Relaxed structures from a DFT study of these cases:
- the reaction Hf(NMe2)4 → HfC8H24N4(H)* (in which the surface's O-H bond parts, with what it took from the surface in brackets; Hf(NMe2)4 = tetrakis(dimethylamido)hafnium) at a full inhibitor layer of acetylacetone (enol) (bound by Hacac + OH* → C5H7O2* + H2O; 3.3 per nm²), less one molecule per cell, on amorphous HfO2 with 6.7 OH per nm²
- the reaction O-H* + Hf(NMe2)4 → O-Hf(NMe2)3* + HNMe2 (Hf(NMe2)4 = tetrakis(dimethylamido)hafnium) at a full inhibitor layer of acetylacetone (enol) (bound by Hacac + OH* → C5H7O2* + H2O; 3.3 per nm²), less one molecule per cell, on amorphous HfO2 with 6.7 OH per nm²
- tetrakis(dimethylamido)hafnium adsorbed on a full inhibitor layer of acetylacetone (enol) (bound by Hacac + OH* → C5H7O2* + H2O; 3.3 per nm²), less one molecule per cell, on amorphous HfO2 with 6.7 OH per nm²
- the reaction [C5H7O2]* + Hf(NMe2)4 → NMe2* + [C5H7O2]Hf(NMe2)3* (Hf(NMe2)4 = tetrakis(dimethylamido)hafnium) at a full inhibitor layer of acetylacetone (enol) (bound by Hacac + OH* → C5H7O2* + H2O; 3.3 per nm²), less one molecule per cell, on amorphous HfO2 with 6.7 OH per nm²
- the reaction Hf(NMe2)4 → HfC8H24N4(H)* (in which the surface's O-H bond parts, with what it took from the surface in brackets; Hf(NMe2)4 = tetrakis(dimethylamido)hafnium) at a full inhibitor layer of acetylacetone (enol) (bound by Hacac + OH* → C5H7O2* + H2O; 3.3 per nm²) on amorphous HfO2 with 6.7 OH per nm²
- the reaction [C5H7O2]* + Hf(NMe2)4 → NMe2* + [C5H7O2]Hf(NMe2)3* (Hf(NMe2)4 = tetrakis(dimethylamido)hafnium) at a full inhibitor layer of acetylacetone (enol) (bound by Hacac + OH* → C5H7O2* + H2O; 3.3 per nm²) on amorphous HfO2 with 6.7 OH per nm²
- tetrakis(dimethylamido)hafnium adsorbed on a full inhibitor layer of acetylacetone (enol) (bound by Hacac + OH* → C5H7O2* + H2O; 3.3 per nm²) on amorphous HfO2 with 6.7 OH per nm²
- the reaction O-H* + Hf(NMe2)4 → O-Hf(NMe2)3* + HNMe2 (Hf(NMe2)4 = tetrakis(dimethylamido)hafnium) at a full inhibitor layer of acetylacetone (enol) (bound by Hacac + OH* → C5H7O2* + H2O; 3.3 per nm²) on amorphous HfO2 with 6.7 OH per nm²

They can include metastable forms and reference structures, such as a clean host or a free molecule. Learned potentials proposed many of the starting structures, and made any amorphous part.

A slab (C23H56Hf29N4O66), relaxed in r2SCAN+rVV10 with the first 49 atoms held:
178
Lattice="11.0452 0 0 -0.3012 10.8186 0 0 0 32.5" pbc="T T F"
H 3.936 6.808 6
O 4.147 7.473 6.655
H 0.503 1.544 7.021
H 2.618 3.776 7.005
O 1.034 0.885 7.479
O 1.971 3.436 7.627
H 6.892 8.544 7.691
O 1.544 9.102 7.869
O 9.528 8.735 8.066
Hf 3.057 7.979 8.209
H 4.377 10.627 8.22
O 2.018 6.307 8.3
O 4.565 9.685 8.312
O 6.901 8.257 8.61
Hf -0.088 9.996 8.559
O 10.165 4.413 8.75
Hf 2.333 1.742 8.914
O 4.261 1.958 8.916
Hf 1.026 4.792 8.981
H 6.879 6.044 8.958
O 9.872 0.572 9.287
O 6.962 5.309 9.578
O 7.571 2.533 9.751
Hf 8.725 8.243 9.782
O 1.72 0.124 9.932
Hf 5.617 9.168 10.042
O 1.548 3.061 10.13
Hf 8.717 4.309 10.109
O 3.958 7.954 10.117
Hf 5.618 2.347 10.356
O 9.403 6.454 10.389
O 10.53 9.066 10.431
O 5.564 0.263 10.567
Hf 8.797 1.012 10.78
O 7.66 9.826 10.836
O 0.983 5.385 10.872
O 5.046 4.194 10.951
O 6.887 7.56 10.973
O 9.74 2.813 11.216
Hf 6.206 5.764 11.69
O 1.466 8.172 11.661
Hf 0.733 10.249 11.7
Hf -0.152 6.857 11.828
Hf 0.517 3.438 11.92
O 7.726 4.499 11.956
O 4.279 2.079 12.061
O 6.846 1.814 12.203
Hf 3.387 7.977 12.179
O 5.192 9.052 12.168
O 9.984 0.18 12.248
O 1.01 1.501 12.362
O 4.174 6.155 12.353
O 10.28 5.042 12.591
O 2.804 10.221 12.61
Hf 5.147 0.322 12.685
Hf 3.998 3.967 12.811
O 9.406 8.114 12.765
Hf 7.351 8.674 12.758
O 2.004 4.092 13.201
O 6.797 6.847 13.496
O 6.646 10.418 13.532
Hf 7.405 3.184 13.593
O 5.771 4.325 13.599
O 0.458 9.91 13.704
O 0.406 6.892 13.877
Hf 10.763 1.084 13.968
O 8.847 1.788 14.268
O -0.064 3.148 14.26
O 3.059 8.153 14.261
O 3.768 2.813 14.56
Hf 10.279 5.125 14.561
O 4.426 0.233 14.673
Hf 10.131 8.61 14.683
Hf 2.258 10.163 14.7
O 8.295 4.756 14.779
O 7.944 8.688 14.838
O 1.561 1.185 15.094
O 6.526 1.849 15.131
Hf 7.893 0.187 15.155
Hf 1.874 3.309 15.201
O 3.315 5.385 15.161
Hf 1.873 6.883 15.322
O 9.615 10.509 15.311
Hf 7.546 6.654 15.422
H 5.011 6.932 15.408
O 9.592 6.835 15.597
O 0.844 5.085 15.781
O 0.99 8.682 15.837
Hf 4.727 1.852 16.005
O 5.544 6.589 16.146
O 5.625 3.762 16.688
H 6.566 3.986 16.661
O 3.366 0.203 16.926
H 10.592 0.983 16.865
H 9.629 2.469 16.9
Hf 4.102 5.064 16.903
O 3.173 3.289 16.951
O 6.982 10.548 17
H 7.18 9.604 17.144
O 7.664 5.313 17.241
O 2.733 6.744 17.258
O 7.844 7.943 17.328
C 10.438 1.92 17.396
N 0.612 2.719 17.379
H 1.406 2.144 17.647
H 1.374 9.18 17.729
O 5.507 1.527 18.036
H 10.783 4.525 17.992
H 2.476 7.216 18.052
C 2.904 10.618 18.137
C 0.51 3.829 18.322
H 5.617 7.625 18.311
C 8.581 7.755 18.338
H 0.808 10.704 18.322
H 10.109 1.688 18.423
H 1.45 4.371 18.364
C 8.164 5.358 18.401
H 10.262 9.004 18.537
C 1.604 9.964 18.461
H 8.736 9.876 18.605
H 8.469 3.266 18.741
C 8.783 6.498 18.924
C 9.242 8.968 18.932
C 5.341 0.707 18.969
O 4.221 5.509 19.12
C 3.868 10.764 19.127
C 8 4.12 19.233
H 0.254 3.471 19.332
H 6.931 3.891 19.282
H 7.265 0.062 19.414
C 5.518 7.463 19.391
H 1.573 9.598 19.485
C 4.299 6.653 19.647
H 6.401 6.889 19.683
H 9.312 6.429 19.867
H 5.515 8.427 19.896
C 6.465 0.574 19.956
H 9.297 8.922 20.021
H 3.697 10.276 20.077
H 6.839 1.559 20.238
H 3.198 2.792 20.217
H 4.862 3.328 20.189
H 8.404 4.238 20.238
C 3.261 7.266 20.415
H 0.492 0.816 20.468
O 1.677 5.52 20.688
H 0.206 7.806 20.689
H 3.438 8.301 20.668
H 6.191 0.004 20.844
C 4.114 2.854 20.833
C 2.039 6.762 20.808
H 4.414 1.824 21.044
H 9.879 2.494 20.985
H 2.07 0.848 21.271
C 1.005 1.043 21.413
C 1.009 7.664 21.418
H 1.411 8.64 21.687
N 0.784 2.415 21.81
C 10.415 2.727 21.915
N 3.89 3.598 22.063
H 10.263 3.798 22.113
Hf 1.953 4.038 22.059
H 0.624 0.341 22.169
H 5.805 4.455 22.2
H 0.569 7.183 22.294
H 9.931 2.174 22.734
C 5.103 3.852 22.795
H 5.617 2.916 23.055
H 3.124 6.2 23.439
H 4.887 4.387 23.721
N 1.532 4.874 23.845
C 2.396 5.976 24.229
H 1.825 6.898 24.415
H -0.078 3.735 24.553
C 0.542 4.58 24.857
H -0.117 5.441 25.04
H 2.964 5.749 25.142
H 1.014 4.323 25.816
